Relaxed surfaces of Fe12V6Ga5Ge (Cmmm)

Miller indices refer to the conventional cell with roughly a = 5.8 Å, b = 17.4 Å, c = 5.7 Å. A slab's termination, or an adsorbate's site, needn't be the most stable one. Unless it was free, the lattice is the bulk crystal's, which may come from another functional.

A (130) slab (36 Fe, 15 Ga, 3 Ge and 18 V atoms, net moment 0.3 μB), relaxed in r2SCAN with the first 24 atoms held:
72
Lattice="5.7263 0 0 0 12.3333 0 0 0 24.8466" pbc="T T F"
Ga 0 0.01 11.394
V 2.863 0.009 11.395
Fe 1.432 2.066 11.393
Fe 4.294 2.066 11.393
Ga 0 4.123 11.392
V 2.863 4.124 11.391
Fe 1.428 6.184 11.392
Fe 4.299 6.184 11.392
Ge 0 8.233 11.393
V 2.863 8.233 11.393
Fe 1.428 10.282 11.395
Fe 4.299 10.282 11.395
V 0 2.072 13.446
Ga 2.863 2.068 13.45
Fe 1.432 4.124 13.449
Fe 4.294 4.124 13.449
Ga 2.863 6.181 13.448
Fe 1.428 8.237 13.442
Fe 4.299 8.237 13.442
V 0 10.291 13.449
Ga 2.863 10.291 13.449
Fe 1.428 0.012 13.456
Fe 4.299 0.012 13.456
V 0 6.177 13.452
Ga 0.038 0.014 7.195
Fe 4.319 2.048 7.233
Fe 1.404 2.102 7.246
Ge 5.714 4.123 7.218
Fe 1.419 6.175 7.245
Fe 4.329 6.157 7.237
Ga 5.697 8.225 7.192
Fe 1.404 10.253 7.242
Fe 4.324 10.319 7.243
V 2.929 0.019 7.436
V 2.821 4.122 7.44
V 2.799 8.223 7.441
Fe 1.42 0.013 9.345
Fe 4.3 0.009 9.32
V 0.004 2.063 9.33
Ga 2.866 2.065 9.349
Fe 1.429 4.119 9.322
Fe 4.306 4.125 9.335
Ga 2.867 6.178 9.35
V 5.712 6.175 9.326
Fe 1.424 8.233 9.323
V 0.001 10.292 9.322
Fe 4.316 8.227 9.351
Ga 2.865 10.287 9.352
Ge 0.005 0.014 15.481
V 2.846 0.014 15.52
Fe 1.441 2.056 15.5
Fe 4.293 2.067 15.52
Ga 0.002 4.123 15.49
V 2.864 4.122 15.518
Fe 1.437 6.18 15.522
Fe 4.282 6.181 15.497
Ga 0.003 8.237 15.489
V 2.864 8.238 15.516
Fe 1.44 10.304 15.497
Fe 4.293 10.293 15.518
V 5.661 2.064 17.4
V 0.067 6.18 17.406
V 5.661 10.295 17.399
Fe 1.466 0.013 17.603
Fe 4.291 0.013 17.59
Ga 2.839 2.064 17.646
Fe 4.27 4.088 17.6
Fe 1.459 4.153 17.607
Ga 2.904 6.18 17.644
Fe 1.46 8.207 17.604
Fe 4.269 8.271 17.595
Ga 2.839 10.295 17.644

A (021) slab (36 Fe, 15 Ga, 3 Ge and 18 V atoms, net moment 3.5 μB), relaxed in r2SCAN with the first 28 atoms held:
72
Lattice="5.8177 0 0 2.9089 10.4281 0 0 0 28.5185" pbc="T T F"
V 2.909 1.708 11.664
Ga 5.818 1.713 11.667
Fe 4.363 10.139 12.066
Fe 7.272 10.139 12.066
Ga 2.909 8.138 12.463
V 5.818 8.137 12.462
Fe 4.359 6.133 12.863
Fe 7.276 6.133 12.863
Ge 2.909 4.139 13.262
V 5.818 4.139 13.262
Fe 1.458 2.146 13.66
Fe 4.359 2.146 13.66
Ga 2.909 0.141 14.06
V 5.818 0.142 14.061
Fe 4.363 8.568 14.457
Fe 7.272 8.568 14.457
V 2.909 6.571 14.859
Ga 5.818 6.566 14.856
Fe 1.458 4.565 15.249
Fe 4.359 4.565 15.249
V 2.909 2.567 15.654
Ga 5.818 2.567 15.654
Fe 1.458 0.57 16.059
Fe 4.359 0.57 16.059
V 5.818 8.992 16.45
Ga 2.909 8.996 16.453
Fe 4.363 6.995 16.851
Fe 7.272 6.995 16.851
Fe 1.276 3.259 7.32
Fe 4.541 3.259 7.32
Ga 5.818 1.04 7.516
V 2.909 0.969 7.732
Fe 4.336 9.437 8.021
Fe 7.3 9.437 8.021
Ge 2.909 7.365 8.348
V 5.818 7.343 8.518
Fe 4.383 5.335 8.744
Fe 7.253 5.335 8.744
Ga 2.909 3.338 9.289
V 5.818 3.296 9.37
Fe 1.459 1.295 9.639
Fe 4.359 1.295 9.639
V 2.909 9.724 10.074
Ga 5.818 9.716 10.081
Fe 4.366 7.69 10.42
Fe 7.27 7.69 10.42
V 2.909 5.72 10.864
Ga 5.818 5.696 10.872
Fe 1.467 3.711 11.287
Fe 4.351 3.711 11.287
Ga 2.909 5.007 17.241
V 5.818 4.983 17.226
Fe 1.461 3.01 17.687
Fe 4.357 3.01 17.687
Ge 2.909 1.007 18.03
V 5.818 0.988 18.047
Fe 4.366 9.435 18.489
Fe 7.269 9.435 18.489
V 2.909 7.403 18.819
Ga 5.818 7.4 18.807
Fe 4.399 5.374 19.268
Fe 7.237 5.374 19.268
V 2.909 3.41 19.62
Ga 5.818 3.325 19.743
Fe 1.468 1.322 20.096
Fe 4.349 1.322 20.096
V 5.818 9.764 20.37
Ga 2.909 9.726 20.591
Fe 4.364 7.639 20.89
Fe 7.272 7.639 20.89
V 5.818 5.699 21.224
Ga 2.909 5.617 21.283

A (041) slab (36 Fe, 15 Ga, 3 Ge and 18 V atoms, net moment 1 μB), relaxed in r2SCAN with the first 28 atoms held:
72
Lattice="5.8177 0 0 2.9089 14.3915 0 0 0 24.681" pbc="T T F"
Fe 1.458 5.538 10.466
Fe 4.359 5.538 10.466
V 2.909 7.556 10.748
Ga 5.818 7.556 10.748
Fe 4.359 9.575 11.03
Fe 7.276 9.575 11.03
V 2.909 11.596 11.329
Ga 5.818 11.593 11.325
Fe 4.363 13.613 11.614
Fe 7.272 13.613 11.614
Ga 2.909 1.241 11.905
V 5.818 1.242 11.906
Fe 1.458 3.265 12.195
Fe 4.359 3.265 12.195
Ge 2.909 5.278 12.482
V 5.818 5.278 12.482
Fe 4.359 7.29 12.768
Fe 7.276 7.29 12.768
Ga 2.909 9.315 13.058
V 5.818 9.314 13.057
Fe 4.363 11.334 13.349
Fe 7.272 11.334 13.349
Ga 2.909 13.354 13.639
V 5.818 13.351 13.634
Fe 1.458 0.981 13.933
Fe 4.359 0.981 13.933
V 2.909 2.999 14.215
Ga 5.818 2.999 14.215
Ga 5.818 12.084 7.339
V 2.909 12.047 7.438
Fe 4.331 14.096 7.553
Fe 7.305 14.096 7.553
Ga 2.909 1.763 7.734
V 5.818 1.684 7.951
Fe 1.456 3.829 8.096
Fe 4.361 3.829 8.096
Ga 2.909 5.867 8.376
V 5.818 5.769 8.563
Fe 4.39 7.87 8.679
Fe 7.246 7.87 8.679
Ge 2.909 9.835 8.979
V 5.818 9.832 9.044
Fe 4.326 11.851 9.294
Fe 7.31 11.851 9.294
Ga 2.909 13.855 9.633
V 5.818 13.859 9.625
Fe 1.462 1.484 9.836
Fe 4.356 1.484 9.836
V 2.909 3.508 10.169
Ga 5.818 3.501 10.187
Fe 1.456 5.028 14.539
Fe 4.362 5.028 14.539
V 2.909 7.054 14.809
Ga 5.818 7.052 14.777
Fe 4.369 9.065 15.115
Fe 7.266 9.065 15.115
V 2.909 11.069 15.279
Ga 5.818 11.101 15.338
V 5.818 0.731 15.844
Fe 4.329 13.065 15.758
Fe 7.306 13.065 15.758
Ge 2.909 0.659 16.028
Fe 1.45 2.666 16.269
Fe 4.368 2.666 16.269
V 5.818 4.777 16.432
Ga 2.909 4.692 16.629
Fe 1.433 6.737 16.874
Fe 4.385 6.737 16.874
V 5.818 8.968 17.016
Ga 2.909 8.742 17.236
Fe 4.186 10.933 17.328
Fe 7.449 10.933 17.328

A (110) slab (24 Fe, 10 Ga, 2 Ge and 12 V atoms, net moment 3.9 μB), relaxed in r2SCAN with the first 16 atoms held:
48
Lattice="5.7263 0 0 0 9.1879 0 0 0 24.6791" pbc="T T F"
Ga 0 0.009 10.959
V 2.863 0.01 10.958
Fe 1.428 4.597 10.964
Fe 4.299 4.597 10.964
Fe 1.428 1.852 11.881
Fe 4.299 1.852 11.881
V 0 6.443 11.877
Ga 2.863 6.438 11.879
Ge 0 3.684 12.798
V 2.863 3.684 12.798
Fe 1.432 8.278 12.798
Fe 4.294 8.278 12.798
V 0 0.924 13.719
Ga 2.863 0.93 13.718
Fe 1.428 5.515 13.716
Fe 4.299 5.515 13.716
Ge 0.059 1.835 7.315
Fe 1.479 6.312 7.297
Fe 4.247 6.261 7.311
V 3.02 1.817 7.354
Fe 4.288 3.73 8.088
Fe 1.408 3.793 8.096
Ga 2.857 8.285 8.09
V 5.722 8.234 8.259
Fe 1.431 0.901 9.108
Fe 4.271 0.931 9.087
V 2.855 5.542 9.164
Ga 5.725 5.523 9.18
V 0.016 2.771 10.046
Ga 2.85 2.775 10.027
Fe 1.429 7.385 10.011
Fe 4.296 7.39 10.004
V 2.842 7.352 14.619
Fe 1.429 2.748 14.652
Fe 4.296 2.738 14.667
Ga 0.007 7.352 14.652
V 0.009 4.587 15.513
Ga 2.861 4.598 15.5
Fe 1.438 0.028 15.568
Fe 4.311 0.014 15.591
V 2.904 1.904 16.409
Ga 0.032 1.842 16.582
Fe 1.449 6.332 16.575
Fe 4.296 6.391 16.592
V 5.522 8.304 17.319
Fe 4.334 3.843 17.361
Fe 1.359 3.856 17.402
Ga 2.797 8.297 17.37

A (111) slab (36 Fe, 15 Ga, 3 Ge and 18 V atoms, net moment 0.2 μB), relaxed in r2SCAN with the first 28 atoms held:
72
Lattice="8.1631 0 0 -2.0731 8.951 0 0 0 26.149" pbc="T T F"
Fe 0.092 8.499 10.922
Fe 4.184 8.499 10.922
V 0.129 0.972 11.255
V 4.211 0.965 11.254
Fe 2.171 2.382 11.585
Fe 6.251 2.382 11.586
Ga 0.129 3.798 11.917
Ga 4.211 3.798 11.917
Fe 6.252 5.218 12.244
Fe 2.17 5.215 12.254
V 0.129 6.625 12.579
V 4.211 6.625 12.579
Fe 2.17 8.033 12.914
Fe 6.252 8.035 12.903
Ga 2.202 0.501 13.241
Ga 6.284 0.501 13.241
Fe 0.161 1.917 13.573
Fe 4.244 1.917 13.572
V 2.202 3.328 13.902
V 6.284 3.334 13.904
Fe 0.167 4.751 14.236
Fe 4.238 4.751 14.236
Ge 2.202 6.16 14.566
Ga 6.284 6.16 14.566
Fe 0.167 7.569 14.895
Fe 4.238 7.569 14.895
V 0.194 0.035 15.227
V 4.276 0.041 15.229
V 0.048 1.876 7.414
V 4.128 1.884 7.409
Fe 2.217 3.441 7.694
Fe 6.302 3.437 7.692
Ga 0.168 4.841 7.81
Ga 4.255 4.838 7.811
Fe 2.202 6.187 8.23
Fe 6.281 6.186 8.247
V 0.079 7.571 8.689
V 4.157 7.567 8.694
Fe -1.944 8.918 8.925
Fe 2.139 8.924 8.912
Ga 2.143 1.381 9.214
Ga 6.225 1.381 9.216
Fe 0.099 2.843 9.522
Fe 4.181 2.842 9.523
V 2.157 4.296 9.968
V 6.239 4.291 9.966
Fe 0.09 5.694 10.235
Fe 4.177 5.691 10.236
Ga 2.136 7.086 10.622
Ge 6.217 7.085 10.632
Fe 2.241 1.447 15.565
Fe 6.321 1.451 15.571
Ga 0.2 2.857 15.855
Ga 4.279 2.859 15.857
Fe 2.238 4.27 16.215
Fe 6.32 4.265 16.21
V 0.189 5.67 16.506
V 4.268 5.673 16.508
Fe 2.26 7.104 17.021
Fe 6.338 7.108 17.002
Ga 0.175 8.556 17.254
Ga 4.256 8.556 17.26
Fe 0.172 1.001 17.629
Fe 4.253 1.001 17.63
V 2.262 2.436 17.754
V 6.341 2.437 17.761
Fe 0.125 3.773 18.226
Fe 4.197 3.787 18.227
Ga 2.143 5.098 18.617
Ge 6.232 5.092 18.576
Fe 0.09 6.52 18.697
Fe 4.196 6.514 18.704

A (150) slab (48 Fe, 20 Ga, 4 Ge and 24 V atoms, net moment 3.3 μB), relaxed in r2SCAN with the first 40 atoms held:
96
Lattice="5.7263 0 0 0 16.9557 0 0 0 26.0298" pbc="T T F"
Ga 0 0.019 10.77
V 2.863 0.018 10.771
Fe 1.428 8.497 10.762
Fe 4.299 8.497 10.762
V 0 6.501 11.27
Ga 2.863 6.504 11.266
Fe 1.428 14.975 11.27
Fe 4.299 14.975 11.27
Fe 1.432 4.509 11.766
Fe 4.294 4.509 11.766
Ge 0 12.987 11.766
V 2.863 12.987 11.766
V 0 2.517 12.261
Ga 2.863 2.514 12.265
Fe 1.428 10.999 12.261
Fe 4.299 10.999 12.261
Fe 1.428 0.521 12.769
Fe 4.299 0.521 12.769
Ga 0 8.999 12.761
V 2.863 9 12.76
Fe 1.432 7.004 13.261
Fe 4.294 7.004 13.261
V 0 15.482 13.261
Ga 2.863 15.482 13.261
Ga 0 5.009 13.76
V 2.863 5.008 13.762
Fe 1.428 13.487 13.752
Fe 4.299 13.487 13.752
Fe 1.428 3.009 14.26
Fe 4.299 3.009 14.26
V 0 11.491 14.261
Ga 2.863 11.494 14.256
Ge 0 1.021 14.756
V 2.863 1.021 14.756
Fe 1.432 9.499 14.756
Fe 4.294 9.499 14.756
V 0 7.507 15.251
Ga 2.863 7.504 15.256
Fe 1.428 15.989 15.251
Fe 4.299 15.989 15.251
Ga 2.794 5.585 7.305
Fe 1.34 14.235 7.331
V 5.525 5.549 7.387
Fe 4.359 14.124 7.352
Fe 1.463 3.497 7.742
Fe 4.263 3.58 7.711
Ga 0.061 12.046 7.666
V 2.948 12.084 7.919
Ga 2.887 1.492 8.194
Fe 1.425 9.988 8.218
Fe 4.322 10.055 8.185
V 0.056 1.549 8.395
Fe 1.431 16.436 8.663
Fe 4.26 16.41 8.679
V 2.849 8.01 8.834
Ge 5.714 8.015 8.75
Fe 1.432 6.039 9.281
Fe 4.309 6.001 9.272
V 0.007 14.479 9.329
Ga 2.855 14.464 9.334
V 2.848 4.002 9.793
Ga 5.725 4.012 9.788
Fe 1.415 12.474 9.8
Fe 4.301 12.471 9.759
Fe 1.425 2.007 10.235
Fe 4.283 2.006 10.265
V 0.01 10.491 10.254
Ga 2.868 10.48 10.272
Ga 5.72 13.997 15.749
Fe 1.44 5.519 15.796
Fe 4.301 5.515 15.765
V 2.854 13.993 15.774
V 0.012 3.525 16.22
Ga 2.862 3.509 16.239
Fe 1.441 12.006 16.231
Fe 4.288 12.006 16.266
Fe 1.416 1.491 16.729
Ga 0.006 10.009 16.69
V 2.853 9.997 16.694
Fe 4.278 1.519 16.753
V 0.033 16.457 17.177
Ga 2.874 16.476 17.294
Fe 1.43 8.033 17.365
Fe 4.32 8.067 17.354
V 2.83 5.976 17.633
Ge 5.696 6.033 17.809
Fe 4.261 14.41 17.84
Fe 1.436 14.487 17.811
V 5.631 12.379 18.108
Fe 4.316 3.96 18.313
Fe 1.39 4.053 18.277
Ga 2.798 12.418 18.357
V 3.032 2.01 18.625
Ga 0.061 1.961 18.707
Fe 1.517 10.233 18.696
Fe 4.226 10.34 18.682
